Relaxed point defects in ZnGeAsP (I212121)

Each is one defect in a periodic cell, named by the atoms that it adds and removes. Nearby atoms may have rearranged, and its site needn't be the most stable one. Unless it was free, the lattice is the bulk crystal's, which may come from another functional.

As in place of one Zn atom (As13Ge12P12Zn11, charge +2, atomic moments summing to 0.5 μB), relaxed in r2SCAN:
48
Lattice="-2.7696 -8.3685 -5.4795 2.7696 -8.3685 5.4795 -11.0784 0 0" pbc="T T T"
Ge -5.556 -9.778 -4.211
Zn -8.308 -6.971 -4.215
As -2.766 -6.973 -4.224
Ge -11.013 -9.846 -4.097
As -6.964 -5.566 -2.754
As -1.408 -11.192 -2.74
As -6.921 -11.129 -2.738
As -9.661 -8.37 -2.75
As -4.158 -8.396 -2.706
As -1.377 -5.539 -2.698
Ge -11.046 -12.537 -1.335
Ge -5.53 -12.54 -1.349
Zn -2.69 -9.774 -1.254
Zn -8.296 -9.739 -1.279
Ge -11.054 -7.028 -1.315
Ge -5.561 -6.908 -1.316
Zn -8.311 -4.187 -1.267
Zn -2.858 -4.169 -1.251
P -6.906 -13.896 -0.012
P -1.498 -13.806 -0.026
P -9.691 -11.173 -0.003
P -4.176 -11.153 -0.026
P -6.924 -8.305 -0.007
P -1.376 -8.329 0.024
P -9.7 -5.615 -0.009
P -4.157 -5.624 0.036
P -6.898 -2.784 -0.004
P -1.383 -2.766 -0.022
P -9.578 -0.158 -0.041
P -4.164 -0.032 -0.015
Ge -8.294 -12.536 1.277
Zn 0.014 -9.752 1.3
Zn -5.563 -9.746 1.263
Ge -8.306 -6.954 1.33
Zn -5.527 -4.181 1.312
Zn -0.01 -4.198 1.264
Ge -2.836 -12.468 1.376
Ge -2.772 -6.987 1.354
As -6.908 -11.172 2.737
As -1.375 -11.131 2.745
As -4.181 -8.387 2.743
As 1.379 -8.346 2.739
As -1.375 -5.569 2.735
As -6.907 -5.585 2.76
Ge -8.334 -9.785 4.114
Ge -2.779 -9.764 4.152
Zn -5.506 -6.955 4.191
Zn -0.026 -6.982 4.177

Zn in place of one P atom (As12Ge12P11Zn13, charge +1), loosely relaxed in r2SCAN:
48
Lattice="-2.7696 -8.3685 -5.4795 2.7696 -8.3685 5.4795 -11.0784 0 0" pbc="T T T"
Ge -11.126 -9.818 -4.16
Zn -8.313 -7.034 -4.158
Zn -2.763 -6.94 -4.203
Ge -5.557 -9.782 -4.124
As -1.537 -11.184 -2.843
As -4.145 -8.368 -2.751
As -12.443 -5.555 -2.761
As -6.954 -11.226 -2.681
As -9.75 -8.45 -2.692
As -6.956 -5.626 -2.711
Ge -11.234 -12.467 -1.379
Zn -8.116 -9.584 -1.371
Ge -5.538 -12.622 -1.283
Zn -2.825 -9.803 -1.311
Ge -11.098 -6.978 -1.329
Ge -5.516 -6.983 -1.328
Zn -2.768 -4.228 -1.289
Zn -8.255 -4.243 -1.187
P -1.417 -13.943 -0.03
Zn -9.716 -11.254 0.027
P -4.173 -11.236 0.014
P -1.469 -8.318 -0.047
P -9.708 -5.662 0.015
P -4.175 -5.614 0.02
P -6.896 -2.767 0.041
P -1.441 -2.768 -0.01
P -4.166 -0.079 0.013
P -9.714 -0.046 0.017
P -6.924 -13.95 0.061
P -6.87 -8.322 0.08
Zn -0.08 -4.241 1.219
Ge -2.808 -12.62 1.313
Zn -5.516 -9.807 1.349
Zn -5.575 -4.222 1.332
Ge -8.183 -12.47 1.409
Zn -0.233 -9.585 1.406
Ge -8.317 -6.977 1.361
Ge -2.821 -6.979 1.36
As -1.385 -11.232 2.714
As -9.668 -8.453 2.718
As -1.382 -5.621 2.743
As -4.191 -8.369 2.779
As -6.974 -5.557 2.799
As -6.803 -11.19 2.876
Ge -8.292 -9.819 4.187
Ge -2.78 -9.781 4.153
Zn -5.578 -6.95 4.236
Zn -0.019 -7.031 4.188

Zn in place of one P atom (As12Ge12P11Zn13, charge -1), relaxed in r2SCAN:
48
Lattice="-2.7696 -8.3685 -5.4795 2.7696 -8.3685 5.4795 -11.0784 0 0" pbc="T T T"
Ge -11.081 -9.796 -4.152
Zn -8.258 -6.98 -4.225
Zn -2.766 -6.969 -4.208
Ge -5.569 -9.786 -4.106
As -1.431 -11.216 -2.799
As -9.702 -8.331 -2.794
As -12.448 -5.587 -2.755
As -4.138 -8.378 -2.733
As -6.923 -5.578 -2.734
As -7.025 -11.142 -2.629
Ge -11.101 -6.986 -1.35
Ge -5.562 -12.579 -1.317
Ge -11.107 -12.546 -1.304
Zn -2.767 -9.809 -1.308
Ge -5.507 -6.947 -1.325
Zn -2.756 -4.184 -1.332
Zn -8.346 -9.543 -1.24
Zn -8.281 -4.202 -1.233
P -6.883 -13.959 0.013
P -1.425 -13.957 -0.02
Zn -9.686 -11.165 -0.005
P -4.153 -11.233 -0.004
P -6.867 -8.305 0.012
P -1.441 -8.308 -0.019
P -9.691 -5.668 -0.006
P -4.15 -5.565 -0.002
P -6.881 -2.754 -0.002
P -1.42 -2.755 -0.007
P -9.687 -0.061 -0.001
P -4.151 -0.084 -0.002
Zn 0.042 -9.541 1.233
Zn -0.02 -4.202 1.223
Ge -2.743 -12.576 1.313
Ge -8.274 -12.548 1.303
Zn -5.542 -9.808 1.298
Ge -8.283 -6.981 1.346
Ge -2.796 -6.948 1.322
Zn -5.543 -4.181 1.324
As -1.273 -11.143 2.621
As -4.166 -8.385 2.725
As -6.933 -5.582 2.747
As -1.378 -5.575 2.727
As -6.873 -11.213 2.795
As 1.4 -8.334 2.788
Ge -2.728 -9.787 4.099
Ge -8.295 -9.792 4.151
Zn -5.538 -6.97 4.195
Zn -0.048 -6.981 4.217

Zn in place of one P atom (As12Ge12P11Zn13, charge -3), loosely relaxed in r2SCAN:
48
Lattice="-2.7696 -8.3685 -5.4795 2.7696 -8.3685 5.4795 -11.0784 0 0" pbc="T T T"
Zn -8.242 -6.992 -4.179
Zn -2.789 -6.977 -4.191
Ge -5.621 -9.79 -4.08
Ge -11.17 -9.82 -4.04
As -1.527 -11.229 -2.677
As -9.691 -8.376 -2.733
As -4.162 -8.38 -2.706
As -12.404 -5.62 -2.75
As -6.885 -5.508 -2.725
As -7.058 -11.119 -2.567
Zn -2.752 -4.173 -1.411
Ge -11.163 -12.633 -1.306
Ge -5.579 -12.578 -1.291
Ge -11.092 -6.996 -1.343
Ge -5.554 -6.95 -1.308
Zn -2.847 -9.809 -1.217
Zn -8.293 -4.184 -1.169
Zn -8.604 -9.712 -1.002
P -1.484 -14.076 -0.079
P -6.891 -13.982 0.042
P -6.935 -8.347 0.003
P -1.475 -8.261 -0.027
P -9.702 -5.674 0.03
P -4.192 -5.519 -0.026
P -1.458 -2.762 0.01
P -4.235 -0.162 0.004
P -9.72 -0.079 0.036
P -4.19 -11.253 0.077
P -7.01 -2.71 0.112
Zn -9.931 -11.361 0.203
Zn 0.238 -9.364 1.025
Ge -8.276 -12.565 1.324
Ge -2.621 -12.574 1.275
Ge -2.844 -6.923 1.326
Zn -0.037 -4.19 1.251
Zn -5.587 -4.127 1.349
Zn -5.557 -9.758 1.357
Ge -8.253 -6.976 1.368
As -0.898 -11.175 2.254
As -1.408 -5.579 2.736
As -6.89 -11.215 2.817
As -4.098 -8.417 2.764
As 1.408 -8.299 2.807
As -6.924 -5.583 2.774
Ge -2.668 -10.071 4.059
Ge -8.326 -9.807 4.17
Zn -0.166 -7.072 4.229
Zn -5.526 -7.027 4.205

Zn in place of one As atom (As11Ge12P12Zn13, charge +1), loosely relaxed in r2SCAN:
48
Lattice="-2.7696 -8.3685 -5.4795 2.7696 -8.3685 5.4795 -11.0784 0 0" pbc="T T T"
Zn -8.148 -6.932 -4.379
Ge -10.923 -9.786 -4.264
Ge -5.519 -9.783 -4.166
Zn -2.72 -6.985 -4.211
As -6.986 -11.169 -2.809
Zn -9.719 -8.36 -2.773
As -4.125 -8.381 -2.763
As -6.97 -5.636 -2.76
As -12.389 -11.075 -2.741
As -12.406 -5.658 -2.702
Ge -11.076 -12.554 -1.361
Ge -5.521 -6.994 -1.362
Ge -5.571 -12.562 -1.341
Zn -2.728 -9.737 -1.289
Zn -8.358 -4.237 -1.326
Zn -2.755 -4.231 -1.29
Ge -10.934 -6.975 -1.228
Zn -8.147 -9.864 -1.14
P -6.916 -2.845 -0.129
P -4.154 -0.124 -0.06
P -6.955 -13.956 -0.002
P -1.368 -13.935 -0.019
P -9.696 -11.219 -0.004
P -4.151 -11.205 -0.043
P -6.932 -8.282 0.006
P -1.355 -8.321 0.014
P -4.147 -5.642 -0.017
P -1.383 -2.778 -0.022
P -9.681 -0.097 -0.01
P -9.693 -5.551 0.103
Zn -5.573 -4.225 1.216
Ge -2.787 -12.586 1.28
Zn -5.523 -9.767 1.257
Zn -0.013 -9.784 1.268
Ge -2.749 -6.97 1.324
Zn 0.023 -4.083 1.344
Ge -8.306 -12.583 1.365
Ge -8.325 -6.95 1.372
As -6.901 -11.159 2.71
As -1.355 -11.238 2.689
As -4.156 -8.369 2.72
As 1.365 -8.406 2.73
As -6.892 -5.588 2.745
As -1.373 -5.544 2.727
Ge -8.304 -9.784 4.133
Ge -2.769 -9.834 4.061
Zn -5.575 -7.02 4.192
Zn -0.004 -6.963 4.159

Zn in place of one As atom (As11Ge12P12Zn13, charge +3), loosely relaxed in r2SCAN:
48
Lattice="-2.7696 -8.3685 -5.4795 2.7696 -8.3685 5.4795 -11.0784 0 0" pbc="T T T"
Zn -8.161 -6.691 -4.337
Ge -11.067 -9.787 -4.173
Zn -2.753 -6.959 -4.222
Ge -5.482 -9.765 -4.132
Zn -8.775 -9.06 -3.507
As -6.973 -11.17 -2.823
As -12.444 -11.152 -2.741
As -4.108 -8.362 -2.742
As -12.441 -5.635 -2.736
As -6.927 -5.54 -2.672
Ge -11.08 -12.575 -1.347
Ge -5.568 -12.544 -1.307
Zn -2.776 -9.771 -1.268
Ge -11.039 -6.993 -1.314
Ge -5.532 -6.991 -1.328
Zn -8.404 -4.185 -1.259
Zn -2.772 -4.212 -1.269
Zn -8.193 -9.882 -1.093
P -6.919 -2.793 -0.057
P -7.003 -13.903 -0.016
P -1.395 -13.91 0.012
P -9.732 -11.218 0.007
P -4.167 -11.198 -0.001
P -1.374 -8.354 -0.024
P -6.951 -8.303 0.014
P -4.133 -5.651 -0.015
P -9.705 -5.63 0.036
P -1.39 -2.762 -0.03
P -9.669 -0.039 0.004
P -4.24 -0.107 0.062
Zn -5.578 -4.235 1.224
Ge -2.762 -12.533 1.326
Zn -5.542 -9.765 1.267
Zn -0.022 -9.755 1.276
Ge -2.752 -6.973 1.324
Zn -0.026 -4.132 1.28
Ge -8.323 -12.53 1.372
Ge -8.354 -6.971 1.385
As -1.333 -11.189 2.727
As -6.915 -11.128 2.742
As -4.168 -8.373 2.709
As -6.906 -5.595 2.734
As -1.391 -5.551 2.731
As 1.317 -8.381 2.779
Ge -2.793 -9.804 4.077
Ge -8.318 -9.751 4.151
Zn -5.556 -7.002 4.166
Zn -0.047 -6.918 4.214

Zn in place of one As atom (As11Ge12P12Zn13, charge -1), loosely relaxed in r2SCAN:
48
Lattice="-2.7696 -8.3685 -5.4795 2.7696 -8.3685 5.4795 -11.0784 0 0" pbc="T T T"
Ge -11.006 -9.652 -4.208
Zn -8.134 -7.099 -4.199
Zn -2.757 -6.958 -4.195
Ge -5.526 -9.807 -4.134
As -12.445 -11.078 -2.759
As -6.938 -11.204 -2.716
Zn -9.664 -8.386 -2.704
As -4.151 -8.369 -2.741
As -6.943 -5.601 -2.746
As -1.414 -5.563 -2.711
Ge -11.084 -12.496 -1.367
Ge -5.547 -12.628 -1.289
Zn -2.776 -9.758 -1.277
Zn -8.144 -9.651 -1.32
Ge -11.056 -7.023 -1.329
Ge -5.519 -6.959 -1.319
Zn -8.362 -4.228 -1.292
Zn -2.785 -4.162 -1.285
P -9.657 -11.13 -0.085
P -6.97 -2.776 -0.063
P -4.093 -0.115 -0.062
P -1.365 -13.894 -0.021
P -4.173 -11.219 0.003
P -1.454 -8.284 0.015
P -9.743 -5.595 0.041
P -4.156 -5.588 0.008
P -1.379 -2.767 -0.001
P -9.757 -0.069 -0.035
P -6.933 -14.006 0.089
P -6.865 -8.283 0.061
Zn -0.038 -9.753 1.204
Ge -8.338 -12.551 1.33
Ge -2.767 -12.568 1.318
Zn -5.523 -9.765 1.318
Ge -8.324 -6.945 1.331
Zn -5.581 -4.16 1.253
Zn 0.025 -4.135 1.329
Ge -2.797 -6.961 1.365
As -6.931 -11.166 2.73
As -1.371 -11.156 2.7
As 1.353 -8.388 2.681
As -6.921 -5.558 2.744
As -4.184 -8.35 2.777
As -1.36 -5.586 2.757
Ge -8.345 -9.766 4.114
Ge -2.787 -9.802 4.119
Zn -5.599 -6.977 4.226
Zn 0.044 -6.978 4.162

Zn in place of one As atom (As11Ge12P12Zn13, charge -3), relaxed in r2SCAN:
48
Lattice="-2.7696 -8.3685 -5.4795 2.7696 -8.3685 5.4795 -11.0784 0 0" pbc="T T T"
Zn -8.308 -7.063 -4.26
Ge -5.547 -9.766 -4.179
Zn -2.713 -7.001 -4.195
Ge -10.919 -9.707 -4.094
As -12.466 -11.149 -2.769
As -6.955 -11.117 -2.761
As -4.14 -8.389 -2.751
As -6.948 -5.643 -2.824
Zn -9.544 -8.363 -2.746
As -1.394 -5.63 -2.662
Ge -5.555 -12.554 -1.385
Ge -11.078 -12.531 -1.359
Ge -10.958 -7.087 -1.372
Ge -5.542 -6.984 -1.354
Zn -2.749 -9.777 -1.273
Zn -8.313 -9.706 -1.283
Zn -8.319 -4.24 -1.345
Zn -2.766 -4.194 -1.281
P -6.945 -2.791 -0.08
P -6.884 -13.934 -0.013
P -1.337 -13.927 -0.016
P -9.647 -11.219 -0.027
P -4.147 -11.234 -0.011
P -6.876 -8.331 0.022
P -1.408 -8.308 0
P -9.696 -5.608 0.012
P -4.171 -5.63 0.002
P -1.377 -2.758 -0.007
P -9.672 -0.12 0.002
Zn 0.017 -9.752 1.206
Zn -5.552 -4.151 1.245
Ge -8.358 -12.644 1.332
Ge -2.729 -12.576 1.336
Zn -5.531 -9.814 1.287
Ge -2.798 -7.016 1.339
Ge -8.271 -6.943 1.31
Zn 0.009 -4.187 1.302
As -6.952 -11.206 2.703
As -1.308 -11.142 2.712
As -9.683 -8.362 2.669
As -6.879 -5.567 2.747
As -1.373 -5.612 2.722
As -4.193 -8.405 2.762
Ge -8.308 -9.762 4.114
Ge -2.748 -9.802 4.12
Zn -5.552 -6.994 4.235
Zn 0.049 -6.977 4.156
P -1.338 -8.422 5.398

Zn in place of one As atom (As11Ge12P12Zn13, charge -2, atomic moments summing to 0.5 μB), loosely relaxed in r2SCAN:
48
Lattice="-2.7696 -8.3685 -5.4795 2.7696 -8.3685 5.4795 -11.0784 0 0" pbc="T T T"
Ge -5.533 -9.786 -4.163
Ge -10.965 -9.694 -4.15
Zn -8.215 -7.08 -4.229
Zn -2.724 -6.989 -4.205
As -12.454 -11.137 -2.775
As -4.133 -8.386 -2.753
As -6.925 -5.624 -2.796
As -6.942 -11.168 -2.75
Zn -9.586 -8.373 -2.745
As -1.389 -5.612 -2.697
Ge -11.076 -12.524 -1.364
Ge -10.995 -7.07 -1.354
Ge -5.548 -12.596 -1.346
Zn -2.752 -9.783 -1.286
Zn -8.229 -9.7 -1.304
Ge -5.525 -6.984 -1.346
Zn -8.323 -4.241 -1.333
Zn -2.765 -4.194 -1.294
P -9.651 -11.182 -0.054
P -6.95 -2.793 -0.074
P -6.893 -13.973 0.033
P -1.345 -13.916 -0.018
P -4.152 -11.235 -0.013
P -6.869 -8.321 0.03
P -1.427 -8.303 0.001
P -9.71 -5.607 0.014
P -4.156 -5.622 -0.003
P -1.376 -2.768 -0.012
P -9.702 -0.101 -0.024
Zn -0.006 -9.752 1.208
Zn -5.562 -4.172 1.246
Ge -8.341 -12.606 1.322
Ge -2.737 -12.571 1.324
Zn -5.522 -9.803 1.293
Ge -8.293 -6.954 1.311
Ge -2.795 -7.002 1.35
Zn 0.015 -4.176 1.303
As -6.935 -11.196 2.708
As -1.33 -11.154 2.705
As -9.693 -8.38 2.678
As -6.9 -5.573 2.74
As -1.364 -5.608 2.733
As -4.188 -8.387 2.766
Ge -8.314 -9.774 4.111
Ge -2.762 -9.808 4.117
Zn -5.566 -6.984 4.226
Zn 0.051 -6.98 4.157
P -1.325 -8.454 5.4

Zn in place of one Ge atom (As12Ge11P12Zn13, charge -2), relaxed in r2SCAN:
48
Lattice="-2.7696 -8.3685 -5.4795 2.7696 -8.3685 5.4795 -11.0784 0 0" pbc="T T T"
Zn -8.293 -6.972 -4.253
Zn -2.774 -6.972 -4.163
Ge -11.074 -9.772 -4.143
Ge -5.548 -9.76 -4.141
As -1.393 -11.174 -2.752
As -9.646 -8.363 -2.776
As -6.955 -5.574 -2.773
As -6.931 -11.173 -2.738
As -4.159 -8.362 -2.716
As -1.387 -5.586 -2.714
Ge -11.071 -12.562 -1.332
Ge -5.476 -12.55 -1.348
Zn -8.292 -9.759 -1.29
Zn -2.722 -9.746 -1.267
Ge -11.071 -7.033 -1.332
Ge -5.541 -6.915 -1.323
Zn -8.315 -4.187 -1.28
Zn -2.829 -4.191 -1.268
P -6.918 -13.892 -0.024
P -1.375 -13.896 0.026
P -9.672 -11.213 -0.002
P -4.159 -11.16 0.02
P -6.917 -8.313 -0.002
P -1.361 -8.32 -0.008
P -9.699 -5.636 -0.008
P -4.174 -5.622 0.007
P -6.929 -2.758 0.011
P -1.394 -2.758 0.009
P -4.146 -0.058 -0.032
P -9.713 -0.045 0.026
Zn 0.001 -9.748 1.226
Ge -8.302 -12.576 1.338
Ge -2.77 -12.524 1.337
Zn -5.519 -9.713 1.346
Ge -8.31 -6.978 1.336
Zn -2.763 -6.969 1.299
Zn -5.537 -4.198 1.256
Zn -0.019 -4.216 1.314
As -6.921 -11.154 2.742
As -1.368 -11.128 2.729
As 1.362 -8.368 2.742
As -4.14 -8.337 2.744
As -1.393 -5.591 2.738
As -6.903 -5.592 2.75
Ge -2.821 -9.754 4.12
Ge -8.323 -9.767 4.158
Zn -5.527 -7.022 4.196
Zn -0.006 -6.918 4.186

Ge in place of one Zn atom (As12Ge13P12Zn11, charge +2), relaxed in r2SCAN:
48
Lattice="-2.7696 -8.3685 -5.4795 2.7696 -8.3685 5.4795 -11.0784 0 0" pbc="T T T"
Ge -5.557 -9.783 -4.205
Zn -8.307 -6.968 -4.211
Ge -11.073 -9.776 -4.091
Ge -2.766 -6.977 -4.142
As -1.41 -11.193 -2.729
As -6.917 -11.136 -2.737
As -9.667 -8.362 -2.743
As -4.156 -8.398 -2.72
As -6.955 -5.577 -2.738
As -1.375 -5.546 -2.722
Ge -11.026 -12.566 -1.351
Ge -5.521 -12.548 -1.347
Zn -8.299 -9.751 -1.288
Zn -2.711 -9.781 -1.252
Ge -11.062 -7.018 -1.314
Ge -5.551 -6.925 -1.312
Zn -8.315 -4.18 -1.267
Zn -2.825 -4.168 -1.261
P -6.906 -13.889 -0.004
P -1.383 -13.93 -0.002
P -9.694 -11.186 -0.015
P -4.135 -11.207 -0.008
P -6.908 -8.333 -0.014
P -1.4 -8.315 0.016
P -9.694 -5.623 -0.011
P -4.159 -5.604 0.024
P -1.376 -2.761 -0.015
P -6.949 -2.723 -0.005
P -9.701 -0.024 -0.002
P -4.165 -0.037 -0.013
Ge -8.287 -12.519 1.287
Zn -5.532 -9.77 1.272
Zn -0.012 -9.765 1.261
Ge -8.296 -6.975 1.314
Zn 0.001 -4.199 1.266
Zn -5.545 -4.136 1.281
Ge -2.779 -12.544 1.379
Ge -2.783 -6.967 1.362
As -1.369 -11.141 2.744
As -4.191 -8.371 2.75
As 1.361 -8.361 2.699
As -6.892 -5.578 2.714
As -1.36 -5.573 2.741
As -6.91 -11.153 2.755
Ge -8.36 -9.759 4.114
Ge -2.785 -9.754 4.141
Zn -0.013 -7.007 4.172
Zn -5.522 -6.923 4.192

Ge in place of one Zn atom (As12Ge13P12Zn11, charge +1, atomic moments summing to 0.5 μB), relaxed in r2SCAN:
48
Lattice="-2.7696 -8.3685 -5.4795 2.7696 -8.3685 5.4795 -11.0784 0 0" pbc="T T T"
Ge -2.773 -6.978 -4.273
Ge -5.548 -9.767 -4.183
Zn -8.312 -6.972 -4.214
Ge -11.003 -9.858 -4.129
As -9.665 -8.379 -2.753
As -6.956 -5.563 -2.761
As -1.4 -11.181 -2.743
As -6.928 -11.137 -2.74
As -4.144 -8.372 -2.725
As -1.398 -5.575 -2.729
Ge -11.069 -12.539 -1.327
Ge -5.533 -12.531 -1.342
Zn -2.721 -9.766 -1.268
Zn -8.297 -9.744 -1.276
Ge -11.066 -7.016 -1.332
Ge -5.55 -6.925 -1.333
Zn -8.307 -4.189 -1.276
Zn -2.816 -4.178 -1.267
P -6.913 -13.893 -0.01
P -1.484 -13.803 0.005
P -9.692 -11.182 0.001
P -4.208 -11.119 -0.016
P -6.937 -8.288 -0.007
P -1.371 -8.337 0.015
P -9.706 -5.613 -0.011
P -4.139 -5.636 0.019
P -6.868 -2.815 -0.007
P -1.383 -2.751 -0.014
P -9.584 -0.15 -0.005
P -4.162 -0.036 -0.008
Ge -8.305 -12.548 1.3
Ge -2.848 -12.456 1.343
Zn 0.015 -9.757 1.304
Zn -5.588 -9.717 1.281
Ge -2.763 -6.993 1.349
Ge -8.318 -6.947 1.337
Zn -5.502 -4.206 1.305
Zn -0.012 -4.19 1.268
As -6.915 -11.168 2.739
As -1.377 -11.147 2.74
As -4.175 -8.38 2.75
As -1.373 -5.571 2.742
As 1.378 -8.348 2.755
As -6.909 -5.582 2.766
Ge -8.31 -9.775 4.134
Ge -2.769 -9.774 4.151
Zn -5.517 -6.968 4.205
Zn -0.014 -6.966 4.201
